Relaxed structures from a DFT study of these cases:
- an O vacancy with added N near the interface of amorphous HfO2 on amorphous In2O3
- an O vacancy near the interface of amorphous HfO2 on amorphous In2O3

They can include metastable forms and reference structures, such as a clean host or a free molecule. Learned potentials proposed many of the starting structures, and made any amorphous part.

A periodic cell (Hf40In52NO157, charge +3, net moment 2 μB), relaxed in HSE06:
250
Lattice="11 0 0 0 11 0 0 0 26.2338" pbc="T T T"
O 10.825 9.487 0.01
Hf 7.7 8.119 0.231
Hf 5.633 5.419 0.302
O 9.5 7.174 0.289
O 5.754 9.439 0.313
O 10.94 4.478 0.352
In 1.772 5.568 0.445
O 3.893 6.336 0.455
O 0.985 0.827 0.59
In 9.756 0.214 0.653
O 7.667 0.869 0.738
O 2.648 3.601 1
O 2.65 9.66 1.121
In 4.126 8.24 1.164
In 5.68 0.305 1.425
In 0.661 2.853 1.443
O 6.562 7.042 1.546
O 3.73 1.23 1.619
O 8.608 9.367 1.689
In 10.75 8.276 1.851
O 9.826 1.905 1.995
In 7.872 2.833 2.015
O 1.48 7.074 1.992
O 5.553 4.574 2.101
In 2.056 0.14 2.463
O 6.057 1.988 2.64
In 4.173 3.053 2.666
O 0.851 4.582 2.875
O 8.182 4.681 3.144
O 0.278 10.024 3.082
O 4.29 7.477 3.209
O 1.222 1.853 3.362
In 6.368 6.069 3.363
In 7.548 9.309 3.42
O 5.648 10.228 3.385
In 10.122 5.354 3.618
In 2.393 6.365 3.655
O 9.996 7.429 3.678
In 10.162 1.439 4.078
O 8.157 2.031 4.098
O 3.383 4.505 4.109
O 7.16 7.635 4.495
In 6.322 1.027 4.638
O 4.297 2.066 4.646
In 1.506 3.538 4.615
O 2.743 10.535 4.585
In 4.252 9.004 4.664
O 10.316 3.426 4.969
In 0.857 9.548 5.026
O 7.986 10.53 5.013
In 8.026 3.81 5.202
O 2.337 7.935 5.155
O 6.199 5.161 5.272
O 1.075 5.558 5.423
In 8.993 7.579 5.576
O 9.103 5.553 5.702
O 10.698 0.4 5.787
In 4.672 3.785 5.795
In 3.235 0.934 6.16
O 6.615 2.661 6.218
O 5.252 0.091 6.374
O 1.798 2.54 6.414
O 4.879 8.26 6.53
O 10.542 8.785 6.456
In 10.644 4.678 6.833
In 2.333 6.598 6.813
In 9.016 10.372 6.803
In 5.846 6.498 6.878
O 4.016 5.378 7.061
O 7.886 8.412 7.191
O 4.171 2.503 7.511
In 0.371 1.51 7.586
O 1.989 10.939 7.687
O 9.864 2.983 7.813
In 5.876 9.64 7.796
In 6.03 1.61 7.909
O 1.362 5.003 8.077
O 7.527 0.083 8.249
O 1.693 7.658 8.416
O 6.893 5.724 8.469
O 9.632 5.775 8.491
O 10.201 10.95 8.54
In 2.869 3.716 8.563
In 0.609 9.366 8.573
In 8.208 7.372 9.023
O 4.854 0.141 9.241
O 6.259 8.34 9.303
O 1.569 2.159 9.407
In 9.235 3.949 9.55
In 0.477 6.315 9.511
O 10.097 8.176 9.601
In 2.796 0.414 9.684
O 6.57 2.546 9.702
In 8.704 0.325 10.031
In 6.121 4.571 9.997
O 4.101 4.332 10.058
O 1.592 9.919 10.414
O 10.874 4.624 10.616
O 9.549 2.09 10.713
In 5.465 1.268 10.994
In 5.472 7.86 11.077
In 0.594 2.75 11.217
O 7.981 4.409 11.219
O 3.531 7.253 11.201
O 7.918 7.768 11.399
O 3.543 1.261 11.512
O 0.803 6.984 11.491
O 5.854 5.881 11.622
O 7.212 0.536 11.678
In 10.029 8.165 11.707
O 9.359 10.184 11.715
In 2.117 8.572 11.883
O 2.055 4.13 12.028
In 3.788 5.291 11.959
In 8.458 2.717 12.466
In 7.745 6.027 12.655
In 0.366 5.366 12.829
In 7.532 9.647 12.779
O 0.925 1.456 12.888
O 5.722 8.739 12.916
O 10.302 3.628 13.047
O 4.662 3.595 13.069
In 2.94 2.449 13.211
O 9.648 6.737 13.279
O 0.334 9.024 13.265
In 10.41 10.882 13.421
O 3.178 9.14 13.533
O 9.255 1.496 14.005
O 7.181 3.154 14.074
O 4.055 6.076 14.112
O 5.823 0.306 14.297
O 1.605 3.831 14.493
O 6.87 5.78 14.495
O 8.897 9.297 14.458
N 7.003 0.236 14.628
Hf 0.127 2.558 14.684
O 0.888 6.373 14.65
Hf 4.508 8.121 14.68
O 3.378 1.136 14.775
Hf 5.497 4.201 14.779
In 2.17 10.431 14.776
Hf 10.544 7.885 15.063
O 0.418 0.463 15.264
O 6.343 8.356 15.449
Hf 2.526 5.477 15.516
Hf 8.031 2.184 15.696
O 9.615 3.528 15.71
O 1.216 8.804 15.716
O 3.692 3.837 15.932
O 3.836 9.757 16.087
O 5.956 2.498 16.228
O 9.21 6.422 16.177
Hf 4.712 0.676 16.275
O 3.42 7.214 16.281
Hf 7.169 6.75 16.356
Hf 8.11 9.857 16.37
O 9.073 0.668 16.554
O 5.749 5.307 16.648
O 0.828 2.437 16.7
O 9.914 9.015 16.846
O 6.321 10.746 17.207
Hf 9.363 4.711 17.324
O 1.814 5.064 17.358
Hf 2.322 8.534 17.371
Hf 0.053 0.763 17.467
O 8.018 3.194 17.543
O 7.513 8.331 17.622
O 3.49 1.143 17.674
Hf 2.534 3.13 17.662
Hf 6.226 3.97 18.018
O 1.354 10.316 17.988
O 0.751 7.439 18.091
O 7.646 5.608 18.22
O 4.401 3.358 18.547
O 10.633 4.465 18.761
O 8.525 10.237 18.785
Hf 10.104 8.59 18.908
O 1.426 1.641 19.008
O 9.989 1.578 19.024
Hf 6.554 9.716 18.997
O 3.195 9.057 19.19
Hf 1.237 5.813 19.346
Hf 2.85 0.137 19.449
O 5.822 7.934 19.466
O 2.122 3.873 19.613
O 3.162 6.269 19.572
O 4.974 10.829 19.767
O 9.015 7.255 19.851
O 6.106 4.48 20.046
Hf 0.189 2.922 20.141
Hf 7.121 6.433 20.198
O 10.516 9.95 20.311
Hf 8.906 0.55 20.423
Hf 4.082 3.654 20.516
Hf 4.016 7.673 20.532
O 7.193 1.797 20.594
O 0.427 7.474 20.552
O 3.622 1.683 20.804
O 7.151 10.241 20.995
O 0.271 4.912 21.148
O 8.408 5.135 21.249
O 9.564 2.443 21.35
O 1.919 10.715 21.258
Hf 5.598 0.77 21.475
O 5.451 6.607 21.478
Hf 7.43 3.488 21.831
Hf 9.872 6.525 21.829
Hf 0.829 9.076 21.777
O 1.07 2.453 21.98
O 3.168 4.683 21.964
O 7.776 7.557 21.995
O 2.746 8.068 22.043
O 5.357 2.845 22.103
O 9.264 0.103 22.38
O 9.981 8.499 22.637
O 4.253 10.924 22.712
Hf 2.462 1.068 22.822
Hf 7.995 9.539 22.875
Hf 1.292 4.429 22.976
O 0.676 6.477 23.108
O 6.425 4.773 23.185
Hf 10.199 1.75 23.291
Hf 6.41 6.802 23.355
O 6.763 0.297 23.539
O 8.178 2.773 23.525
Hf 4.407 4.378 23.606
O 6.097 8.832 23.592
O 0.794 0.579 23.827
O 2.983 2.803 23.815
O 10.73 3.629 23.95
O 9.27 6.229 23.897
O 4.494 6.42 23.912
O 1.121 9.02 23.851
Hf 2.572 7.292 24.005
O 2.453 5.197 24.485
Hf 4.991 10.299 24.522
Hf 10.428 7.848 24.688
O 8.529 8.971 24.776
O 3.116 0.418 24.853
O 9.328 1.125 25.046
O 3.477 8.885 24.981
Hf 7.386 1.734 25.092
In 9.373 4.653 25.267
O 6.862 6.569 25.356
O 4.961 3.833 25.484
Hf 1.702 10.139 25.545
O 5.447 1.083 25.605
O 1.208 7.281 25.581
In 3.527 2.218 25.88
O 7.777 3.612 26.203

A periodic cell (Hf40In52NO157, charge +2, net moment 1 μB), relaxed in HSE06:
250
Lattice="11 0 0 0 11 0 0 0 26.2338" pbc="T T T"
O 10.821 9.487 0.008
Hf 7.695 8.113 0.232
Hf 5.699 5.366 0.303
O 9.505 7.175 0.294
O 5.745 9.417 0.336
O 10.937 4.484 0.363
In 1.794 5.557 0.412
O 3.945 6.287 0.439
O 0.973 0.821 0.592
In 9.744 0.208 0.657
O 7.653 0.88 0.747
O 2.643 3.59 0.993
In 4.089 8.2 1.129
O 2.646 9.654 1.113
In 5.667 0.284 1.441
In 0.657 2.848 1.44
O 6.618 6.981 1.541
O 3.721 1.221 1.628
O 8.596 9.375 1.686
In 10.766 8.252 1.836
O 9.82 1.901 1.998
In 7.861 2.82 2.03
O 1.523 7.071 1.96
O 5.563 4.537 2.11
In 2.047 0.129 2.457
O 6.053 1.959 2.66
In 4.174 3.032 2.674
O 0.868 4.583 2.873
O 8.18 4.658 3.148
O 0.277 10.003 3.07
O 4.304 7.45 3.189
O 1.219 1.843 3.355
In 6.349 6.057 3.365
In 7.551 9.304 3.426
O 5.646 10.214 3.399
In 10.119 5.326 3.603
In 2.389 6.337 3.639
O 10.015 7.404 3.66
In 10.162 1.428 4.084
O 8.158 2.014 4.11
O 3.393 4.489 4.107
O 7.17 7.619 4.483
In 1.516 3.52 4.61
In 4.242 8.983 4.641
O 2.738 10.522 4.578
In 6.321 1.01 4.654
O 4.293 2.054 4.656
O 10.328 3.413 4.948
In 0.851 9.53 5.016
O 7.977 10.513 5.031
O 2.333 7.918 5.125
In 8.024 3.798 5.209
O 6.206 5.151 5.27
O 1.093 5.54 5.415
In 8.999 7.551 5.562
O 9.12 5.53 5.684
O 10.693 0.37 5.783
In 4.681 3.777 5.804
In 3.229 0.92 6.16
O 6.613 2.639 6.216
O 5.245 0.079 6.399
O 1.782 2.511 6.403
O 10.535 8.759 6.436
O 4.864 8.258 6.507
In 10.665 4.655 6.815
In 2.358 6.587 6.794
In 9.004 10.325 6.821
In 5.86 6.515 6.876
O 4.038 5.379 7.054
O 7.871 8.353 7.181
O 4.16 2.491 7.504
In 0.365 1.48 7.587
O 1.995 10.916 7.689
O 9.863 2.959 7.775
In 5.822 9.618 7.838
In 6.02 1.584 7.906
O 1.385 4.989 8.055
O 7.507 0.025 8.275
O 6.929 5.639 8.39
O 1.718 7.649 8.39
O 9.665 5.741 8.46
O 10.19 10.928 8.541
In 2.866 3.692 8.576
In 0.63 9.357 8.571
In 8.212 7.295 8.998
O 4.864 0.149 9.277
O 6.158 8.22 9.254
O 1.575 2.129 9.393
In 9.254 3.906 9.525
In 0.482 6.309 9.47
O 10.11 8.197 9.542
O 6.558 2.562 9.649
In 2.807 0.391 9.702
In 8.677 0.282 10.048
In 6.135 4.586 9.961
O 4.117 4.305 10.052
O 1.605 9.896 10.418
O 10.912 4.579 10.564
O 9.589 2.029 10.664
In 5.435 1.391 11.011
In 5.6 7.825 11.145
In 0.6 2.695 11.214
O 7.99 4.329 11.171
O 7.976 7.441 11.151
O 3.612 7.259 11.29
O 0.785 6.976 11.432
O 3.522 1.269 11.524
In 9.946 8.137 11.637
O 7.219 0.751 11.709
O 5.861 5.802 11.656
O 9.175 10.114 11.793
In 2.12 8.533 11.889
O 2.074 4.094 12.007
In 3.8 5.262 11.954
In 8.431 2.634 12.416
In 7.78 5.91 12.634
In 0.377 5.306 12.72
O 0.92 1.412 12.873
O 10.3 3.583 12.992
O 5.884 8.687 12.983
O 4.654 3.567 13.081
In 7.454 9.972 13.099
O 9.654 6.713 13.232
O 0.299 8.99 13.168
In 2.93 2.428 13.258
In 10.435 10.855 13.409
O 3.176 9.124 13.554
O 9.249 1.472 13.98
O 7.202 3.29 14.018
O 4.123 6.038 14.149
O 5.771 0.455 14.413
O 1.592 3.792 14.486
O 6.957 5.867 14.517
O 0.975 6.359 14.461
N 7.059 0.317 14.692
Hf 0.099 2.532 14.698
Hf 4.503 8.107 14.726
O 8.988 9.24 14.682
O 3.297 1.134 14.839
Hf 5.496 4.288 14.763
In 2.153 10.4 14.825
Hf 10.566 7.765 14.909
O 0.398 0.442 15.239
Hf 2.513 5.452 15.497
Hf 7.973 2.256 15.637
O 9.62 3.6 15.649
O 6.242 8.365 15.65
O 1.119 8.745 15.704
O 3.693 3.864 15.918
O 3.809 9.749 16.102
Hf 4.736 0.666 16.245
O 5.951 2.595 16.234
O 9.349 6.502 16.177
O 3.349 7.22 16.251
Hf 7.246 6.828 16.355
Hf 8.222 10.058 16.489
O 9.08 0.883 16.592
O 5.768 5.403 16.624
O 0.799 2.405 16.698
O 10.137 9.69 17.179
O 6.293 10.704 17.249
Hf 9.396 4.724 17.289
O 1.746 5.076 17.322
Hf 2.269 8.531 17.373
Hf 0.028 0.668 17.484
O 8.018 3.265 17.509
Hf 2.503 3.109 17.646
O 7.931 8.371 17.637
O 3.59 1.249 17.721
O 1.603 10.415 17.847
Hf 6.214 4.037 17.97
O 0.66 7.485 18.119
O 7.675 5.663 18.188
O 4.366 3.511 18.525
O 10.604 4.454 18.776
Hf 9.986 8.607 18.89
O 8.363 10.399 18.871
O 1.423 1.626 19.018
Hf 6.494 9.74 19.038
O 10.002 1.552 19.074
O 3.199 9.042 19.178
Hf 1.189 5.818 19.345
O 5.849 7.885 19.34
Hf 2.871 0.154 19.402
O 2.088 3.874 19.599
O 3.119 6.271 19.55
O 4.957 10.828 19.807
O 8.999 7.219 19.925
O 6.133 4.479 20.039
Hf 0.181 2.911 20.136
Hf 7.126 6.417 20.19
O 10.49 9.933 20.273
Hf 8.864 0.602 20.456
Hf 4.069 3.671 20.495
Hf 4.003 7.668 20.487
O 7.164 1.81 20.631
O 0.428 7.448 20.585
O 3.629 1.709 20.799
O 7.079 10.237 21.071
O 0.257 4.908 21.157
O 1.912 10.722 21.234
O 8.397 5.139 21.285
O 9.536 2.479 21.378
O 5.455 6.648 21.444
Hf 5.575 0.788 21.512
Hf 0.819 9.079 21.744
Hf 7.415 3.505 21.85
Hf 9.865 6.526 21.834
O 1.049 2.448 21.985
O 3.154 4.691 21.953
O 7.761 7.575 22.028
O 2.748 8.072 22.009
O 5.34 2.871 22.126
O 9.256 0.108 22.399
O 9.98 8.507 22.639
O 4.233 10.927 22.732
Hf 2.434 1.062 22.813
Hf 7.988 9.54 22.886
Hf 1.283 4.424 22.971
O 0.681 6.473 23.118
O 6.407 4.798 23.189
Hf 10.182 1.762 23.304
Hf 6.376 6.824 23.347
O 6.744 0.325 23.574
O 8.162 2.802 23.559
Hf 4.393 4.376 23.596
O 6.093 8.849 23.631
O 0.776 0.585 23.834
O 2.965 2.8 23.806
O 1.126 9.027 23.828
O 9.284 6.233 23.917
O 4.46 6.432 23.86
O 10.73 3.633 23.967
Hf 2.558 7.295 23.971
O 2.448 5.194 24.485
Hf 4.975 10.303 24.539
Hf 10.428 7.852 24.682
O 8.536 8.979 24.79
O 3.097 0.419 24.86
O 3.47 8.878 24.982
O 9.31 1.148 25.065
Hf 7.361 1.742 25.103
In 9.367 4.658 25.279
O 6.85 6.58 25.34
O 4.967 3.811 25.466
Hf 1.693 10.129 25.536
O 5.426 1.074 25.635
O 1.218 7.296 25.577
In 3.517 2.214 25.876
O 7.734 3.66 26.23

A periodic cell (Hf40In52NO157, charge +2, net moment 1 μB), relaxed in HSE06:
250
Lattice="11 0 0 0 11 0 0 0 26.2338" pbc="T T T"
O 10.846 9.517 0.012
Hf 7.7 8.138 0.223
Hf 5.601 5.478 0.311
O 9.504 7.199 0.301
O 5.762 9.465 0.316
O 10.948 4.55 0.393
In 1.782 5.646 0.483
O 3.885 6.413 0.501
O 1.007 0.863 0.586
In 9.789 0.244 0.652
O 7.691 0.892 0.76
O 2.674 3.663 0.989
O 2.687 9.703 1.11
In 4.169 8.292 1.282
In 5.689 0.349 1.417
In 0.711 2.904 1.412
O 3.749 1.286 1.618
O 6.542 7.091 1.588
O 8.619 9.38 1.676
In 10.73 8.32 1.86
O 9.864 1.976 1.951
In 7.894 2.845 2.024
O 1.48 7.163 2.021
O 5.581 4.593 2.094
In 2.071 0.169 2.451
O 6.088 2.015 2.67
In 4.199 3.077 2.679
O 0.927 4.684 2.896
O 0.21 10.126 3.067
O 8.217 4.66 3.162
O 1.295 1.94 3.317
O 4.244 7.557 3.301
In 7.477 9.273 3.345
O 5.625 10.241 3.304
In 6.443 5.992 3.394
In 10.135 5.372 3.585
In 2.384 6.436 3.7
O 10.007 7.454 3.699
In 10.254 1.497 3.99
O 8.222 1.996 4.123
O 3.479 4.521 4.124
O 7.13 7.619 4.44
O 2.66 10.585 4.522
In 6.324 0.978 4.619
In 1.588 3.597 4.615
O 4.344 2.033 4.669
In 4.221 9.076 4.783
O 10.404 3.473 4.925
In 0.78 9.582 5.012
O 7.869 10.437 5.015
O 2.252 8.046 5.191
In 8.144 3.727 5.304
O 6.335 5.057 5.346
O 1.291 5.606 5.482
In 8.907 7.584 5.568
O 10.698 0.484 5.728
O 9.179 5.561 5.68
In 4.762 3.725 5.817
In 3.206 0.892 6.133
O 5.071 10.721 6.18
O 6.693 2.467 6.273
O 1.852 2.569 6.411
O 10.332 8.9 6.443
O 4.622 7.956 6.617
In 8.991 10.58 6.709
In 10.784 4.854 6.805
In 2.628 6.727 6.858
In 6.008 6.375 7.045
O 7.545 7.912 7.145
O 4.157 5.245 7.162
In 0.351 1.626 7.544
O 4.224 2.349 7.5
O 1.896 10.921 7.626
O 9.847 3.172 7.696
In 5.69 9.439 7.808
In 6.054 1.471 7.986
O 1.524 5.001 8.053
O 7.422 10.832 8.156
O 1.565 7.697 8.334
O 10.147 0.138 8.43
In 2.956 3.637 8.528
O 9.828 6.032 8.489
In 0.447 9.398 8.521
O 7.168 5.306 8.581
In 8.175 7.316 9.066
O 4.737 10.974 9.119
O 6.011 7.962 9.21
O 1.548 2.148 9.36
In 9.109 4.124 9.391
In 0.687 6.187 9.5
In 2.697 0.35 9.613
O 9.65 8.812 9.588
O 6.45 2.344 9.834
O 4.079 4.325 10.064
In 6.098 4.401 10.119
In 8.722 10.965 10.05
O 1.486 9.877 10.379
O 10.809 4.541 10.509
O 9.441 1.9 10.691
In 5.39 0.948 10.988
In 0.484 2.669 11.153
O 8.001 4.354 11.198
O 7.938 7.459 11.202
In 5.534 7.78 11.162
O 3.521 7.234 11.278
O 6.941 10.765 11.298
O 0.679 7.04 11.354
O 3.475 1.161 11.454
In 9.913 8.182 11.642
O 5.819 5.763 11.704
O 1.998 4.12 11.937
In 2.083 8.571 11.888
In 3.755 5.243 11.989
O 9.24 10.132 11.99
In 8.534 2.727 12.42
In 0.361 5.334 12.696
In 7.737 5.939 12.67
O 0.908 1.43 12.841
O 10.34 3.607 12.998
O 4.58 3.558 13.112
O 5.875 8.447 13.072
In 7.442 9.766 13.127
In 2.897 2.373 13.175
O 9.653 6.717 13.224
O 0.342 8.966 13.21
O 3.203 9.104 13.539
In 10.469 10.861 13.46
O 9.267 1.499 13.978
O 7.176 3.222 13.958
O 4.119 6.006 14.174
O 5.791 0.401 14.365
O 0.993 6.34 14.436
O 1.631 3.769 14.463
N 7.087 0.254 14.62
O 6.986 5.794 14.563
Hf 0.128 2.54 14.711
Hf 4.502 8.062 14.746
O 8.981 9.156 14.746
O 3.318 1.099 14.779
Hf 5.481 4.246 14.773
In 2.174 10.36 14.829
Hf 10.584 7.742 14.924
O 0.439 0.445 15.246
Hf 2.51 5.425 15.508
Hf 7.986 2.231 15.603
O 9.624 3.593 15.633
O 6.226 8.315 15.699
O 1.127 8.726 15.732
O 3.695 3.847 15.959
O 3.813 9.727 16.108
Hf 4.741 0.656 16.207
O 5.956 2.568 16.196
O 9.376 6.469 16.195
O 3.337 7.187 16.276
Hf 7.263 6.8 16.382
Hf 8.239 10.046 16.512
O 9.101 0.875 16.569
O 5.772 5.376 16.644
O 0.809 2.411 16.704
O 10.156 9.703 17.209
O 6.298 10.694 17.223
Hf 9.411 4.694 17.296
O 1.73 5.058 17.327
Hf 2.292 8.52 17.398
Hf 0.047 0.665 17.496
O 8.018 3.241 17.486
O 3.592 1.228 17.687
Hf 2.523 3.101 17.661
O 7.961 8.355 17.657
O 1.612 10.404 17.874
Hf 6.23 4.017 17.984
O 0.674 7.48 18.134
O 7.694 5.639 18.202
O 4.391 3.464 18.547
O 10.61 4.447 18.795
Hf 10.008 8.594 18.901
O 8.349 10.427 18.855
O 1.448 1.632 19.023
Hf 6.491 9.751 19.034
O 10.024 1.554 19.072
O 3.235 9.049 19.193
Hf 2.893 0.158 19.407
Hf 1.198 5.815 19.357
O 5.865 7.89 19.362
O 3.127 6.285 19.541
O 2.11 3.881 19.612
O 4.978 10.861 19.802
O 9.018 7.207 19.934
O 6.138 4.491 20.046
Hf 0.202 2.914 20.146
Hf 7.139 6.423 20.202
O 10.485 9.934 20.278
Hf 8.877 0.606 20.45
Hf 4.085 3.673 20.512
Hf 4.016 7.662 20.506
O 7.181 1.822 20.631
O 0.441 7.457 20.596
O 3.635 1.715 20.82
O 7.093 10.241 21.066
O 0.278 4.917 21.17
O 1.923 10.728 21.235
O 8.408 5.145 21.3
O 9.559 2.481 21.372
Hf 5.6 0.794 21.526
O 5.468 6.651 21.474
Hf 9.879 6.533 21.845
Hf 0.829 9.091 21.753
Hf 7.43 3.51 21.857
O 1.067 2.461 21.997
O 3.176 4.717 21.963
O 7.774 7.587 22.026
O 2.757 8.066 22.021
O 5.356 2.878 22.135
O 9.273 0.117 22.393
O 9.988 8.516 22.645
O 4.247 10.929 22.728
Hf 2.463 1.077 22.814
Hf 7.999 9.555 22.883
Hf 1.305 4.443 22.993
O 0.677 6.48 23.144
O 6.428 4.802 23.203
Hf 10.21 1.769 23.296
Hf 6.417 6.826 23.364
O 8.193 2.8 23.549
O 6.757 0.334 23.552
Hf 4.411 4.401 23.608
O 6.115 8.851 23.645
O 0.805 0.588 23.83
O 2.982 2.826 23.811
O 1.129 9.035 23.83
O 9.271 6.252 23.925
O 4.503 6.446 23.925
O 10.755 3.637 23.989
Hf 2.578 7.315 23.995
O 2.467 5.224 24.497
Hf 4.994 10.318 24.543
Hf 10.438 7.871 24.69
O 8.547 8.997 24.793
O 3.125 0.455 24.866
O 3.475 8.924 24.945
O 9.339 1.131 25.047
Hf 7.406 1.755 25.105
In 9.389 4.674 25.284
O 6.864 6.582 25.377
O 4.965 3.88 25.497
Hf 1.726 10.146 25.529
O 5.46 1.12 25.618
O 1.228 7.333 25.588
In 3.535 2.256 25.877
O 7.812 3.612 26.212

A periodic cell (Hf40In52NO157, charge +1), relaxed in HSE06:
250
Lattice="11 0 0 0 11 0 0 0 26.2338" pbc="T T T"
O 7.811 3.64 -0.002
O 10.854 9.521 0.005
Hf 7.703 8.135 0.227
Hf 5.651 5.461 0.336
O 9.516 7.199 0.293
O 5.769 9.451 0.322
O 10.965 4.552 0.402
In 1.812 5.644 0.462
O 3.931 6.401 0.494
O 1.007 0.865 0.589
In 9.796 0.244 0.663
O 7.698 0.901 0.765
O 2.681 3.664 0.989
O 2.701 9.709 1.101
In 4.164 8.28 1.293
In 5.695 0.34 1.43
In 0.72 2.908 1.431
O 3.752 1.287 1.629
O 6.593 7.049 1.599
O 8.623 9.379 1.673
In 10.745 8.293 1.857
O 9.862 1.976 1.975
O 1.519 7.154 2.004
In 7.889 2.842 2.057
O 5.594 4.571 2.121
In 2.072 0.158 2.462
O 6.095 1.989 2.701
In 4.212 3.059 2.712
O 0.941 4.677 2.918
O 0.222 10.092 3.049
O 8.218 4.643 3.179
O 1.298 1.93 3.32
O 4.244 7.543 3.304
In 7.472 9.258 3.34
O 5.622 10.222 3.295
In 6.457 5.957 3.435
In 10.133 5.331 3.61
In 2.38 6.412 3.708
O 10.029 7.419 3.696
In 10.249 1.505 4.014
O 3.494 4.5 4.143
O 8.212 2.005 4.18
O 7.147 7.604 4.43
O 2.645 10.573 4.527
In 1.608 3.574 4.637
In 6.317 0.949 4.668
O 4.35 2.016 4.708
In 4.208 9.054 4.798
O 10.428 3.456 4.937
In 0.767 9.563 5.01
O 7.868 10.426 5.002
O 2.236 8.026 5.188
In 8.137 3.695 5.404
O 6.347 5.03 5.409
O 1.309 5.582 5.504
In 8.911 7.546 5.569
O 10.691 0.457 5.723
O 9.197 5.525 5.685
In 4.777 3.692 5.876
In 3.204 0.859 6.165
O 5.044 10.654 6.162
O 6.681 2.406 6.363
O 1.842 2.538 6.43
O 10.321 8.875 6.436
O 4.587 7.912 6.624
In 8.974 10.55 6.707
In 10.802 4.825 6.82
In 2.621 6.718 6.879
O 7.562 7.838 7.14
O 4.134 5.208 7.193
In 5.967 6.34 7.179
In 0.331 1.594 7.562
O 4.207 2.316 7.555
O 1.884 10.908 7.647
O 9.812 3.15 7.68
In 5.638 9.388 7.85
In 6.019 1.426 8.111
O 1.517 4.985 8.082
O 7.39 10.764 8.146
O 10.114 0.1 8.42
O 1.532 7.678 8.35
O 9.826 6.029 8.462
In 0.443 9.398 8.548
In 2.932 3.61 8.579
O 7.169 5.139 8.627
In 8.185 7.273 9.056
O 5.968 7.756 9.114
O 4.713 10.903 9.099
O 1.506 2.129 9.383
In 9.032 4.137 9.357
In 0.658 6.161 9.525
In 2.715 0.356 9.64
O 9.628 8.811 9.637
O 6.426 2.174 10.009
O 4.08 4.338 10.071
In 8.627 10.803 10.051
In 6.083 4.289 10.231
O 1.465 9.891 10.391
O 10.739 4.498 10.467
O 9.375 1.704 10.751
O 6.691 10.052 11.043
In 0.351 2.629 11.146
In 5.474 0.698 11.201
O 7.973 4.224 11.232
O 7.969 7.287 11.16
In 5.683 7.885 11.166
O 3.604 7.334 11.26
O 3.529 1.145 11.43
O 0.639 7.021 11.374
O 5.832 5.791 11.712
In 9.82 8.168 11.697
O 1.988 4.177 11.87
In 2.066 8.552 11.866
In 3.755 5.342 11.961
O 9.053 10.131 12.093
In 8.345 2.537 12.429
In 0.328 5.289 12.711
In 7.739 5.797 12.717
O 0.918 1.431 12.811
O 10.266 3.557 12.941
O 6.677 1.074 13.034
In 2.916 2.44 13.054
O 4.585 3.652 13.117
O 5.841 8.447 13.171
O 0.256 8.969 13.171
O 9.614 6.681 13.259
In 7.289 9.892 13.286
In 10.457 10.894 13.399
O 3.146 9.102 13.533
O 9.267 1.505 14.023
O 7.285 3.548 14.06
O 4.059 6.048 14.174
O 1.61 3.803 14.394
O 0.947 6.358 14.437
N 6.666 0.573 14.525
O 3.525 1.085 14.562
O 6.881 6.007 14.577
Hf 0.104 2.562 14.672
Hf 4.494 8.081 14.743
Hf 5.463 4.365 14.775
O 8.905 9.188 14.786
In 2.212 10.441 14.791
Hf 10.556 7.764 14.903
O 0.464 0.469 15.198
Hf 2.468 5.458 15.492
Hf 7.94 2.283 15.563
O 9.665 3.632 15.645
O 1.099 8.775 15.691
O 6.138 8.373 15.838
O 3.658 3.889 15.946
Hf 4.872 0.715 16.035
O 3.83 9.787 16.039
O 5.924 2.682 16.186
O 9.363 6.519 16.207
O 3.298 7.209 16.28
Hf 7.231 6.871 16.407
Hf 8.313 10.099 16.542
O 9.112 0.943 16.555
O 0.866 2.427 16.651
O 5.74 5.44 16.674
O 10.197 9.767 17.249
O 6.38 10.78 17.153
Hf 9.41 4.735 17.281
O 1.72 5.08 17.327
Hf 2.276 8.576 17.341
Hf 0.073 0.725 17.473
O 8.01 3.284 17.461
O 3.662 1.239 17.553
Hf 2.568 3.119 17.619
O 8.001 8.417 17.694
O 1.64 10.467 17.831
Hf 6.23 4.06 17.974
O 0.691 7.519 18.121
O 7.687 5.679 18.213
O 4.407 3.47 18.547
O 10.612 4.472 18.785
Hf 10.038 8.611 18.916
O 8.354 10.506 18.855
O 1.496 1.674 18.983
Hf 6.513 9.798 18.987
O 10.066 1.579 19.076
O 3.258 9.086 19.14
Hf 2.943 0.204 19.328
Hf 1.219 5.837 19.331
O 5.89 7.938 19.352
O 2.128 3.913 19.599
O 3.147 6.304 19.552
O 5.01 10.913 19.755
O 9.031 7.233 19.943
Hf 0.233 2.947 20.131
O 6.137 4.521 20.053
Hf 7.146 6.454 20.199
O 10.486 9.964 20.291
Hf 8.899 0.642 20.455
Hf 4.095 3.707 20.504
Hf 4.028 7.713 20.473
O 7.201 1.854 20.643
O 0.45 7.5 20.576
O 3.662 1.74 20.795
O 7.096 10.263 21.056
O 0.292 4.945 21.157
O 1.956 10.755 21.19
O 8.418 5.17 21.298
O 9.588 2.506 21.374
Hf 5.61 0.822 21.502
O 5.471 6.698 21.457
Hf 0.85 9.131 21.741
Hf 9.894 6.559 21.839
Hf 7.436 3.541 21.864
O 1.095 2.492 21.982
O 3.184 4.733 21.967
O 7.784 7.605 22.036
O 2.772 8.107 21.998
O 5.365 2.899 22.137
O 9.274 0.144 22.402
O 10.001 8.539 22.643
O 4.27 10.958 22.72
Hf 2.478 1.096 22.788
Hf 8.005 9.576 22.88
Hf 1.315 4.463 22.981
O 0.706 6.504 23.119
O 6.427 4.832 23.194
Hf 10.221 1.792 23.299
Hf 6.401 6.857 23.355
O 6.775 0.35 23.572
O 8.199 2.826 23.557
Hf 4.416 4.414 23.612
O 6.116 8.877 23.636
O 0.816 0.604 23.797
O 2.998 2.835 23.808
O 1.142 9.056 23.821
O 9.309 6.261 23.926
O 4.49 6.468 23.891
O 10.77 3.656 23.988
Hf 2.582 7.335 23.971
O 2.473 5.236 24.497
Hf 5.001 10.337 24.542
Hf 10.447 7.892 24.685
O 8.548 9.002 24.791
O 3.13 0.468 24.859
O 3.483 8.94 24.931
O 9.355 1.159 25.059
Hf 7.416 1.768 25.114
In 9.404 4.692 25.299
O 6.861 6.595 25.364
O 4.983 3.886 25.495
Hf 1.738 10.154 25.528
O 5.467 1.125 25.634
O 1.242 7.343 25.576
In 3.546 2.264 25.882
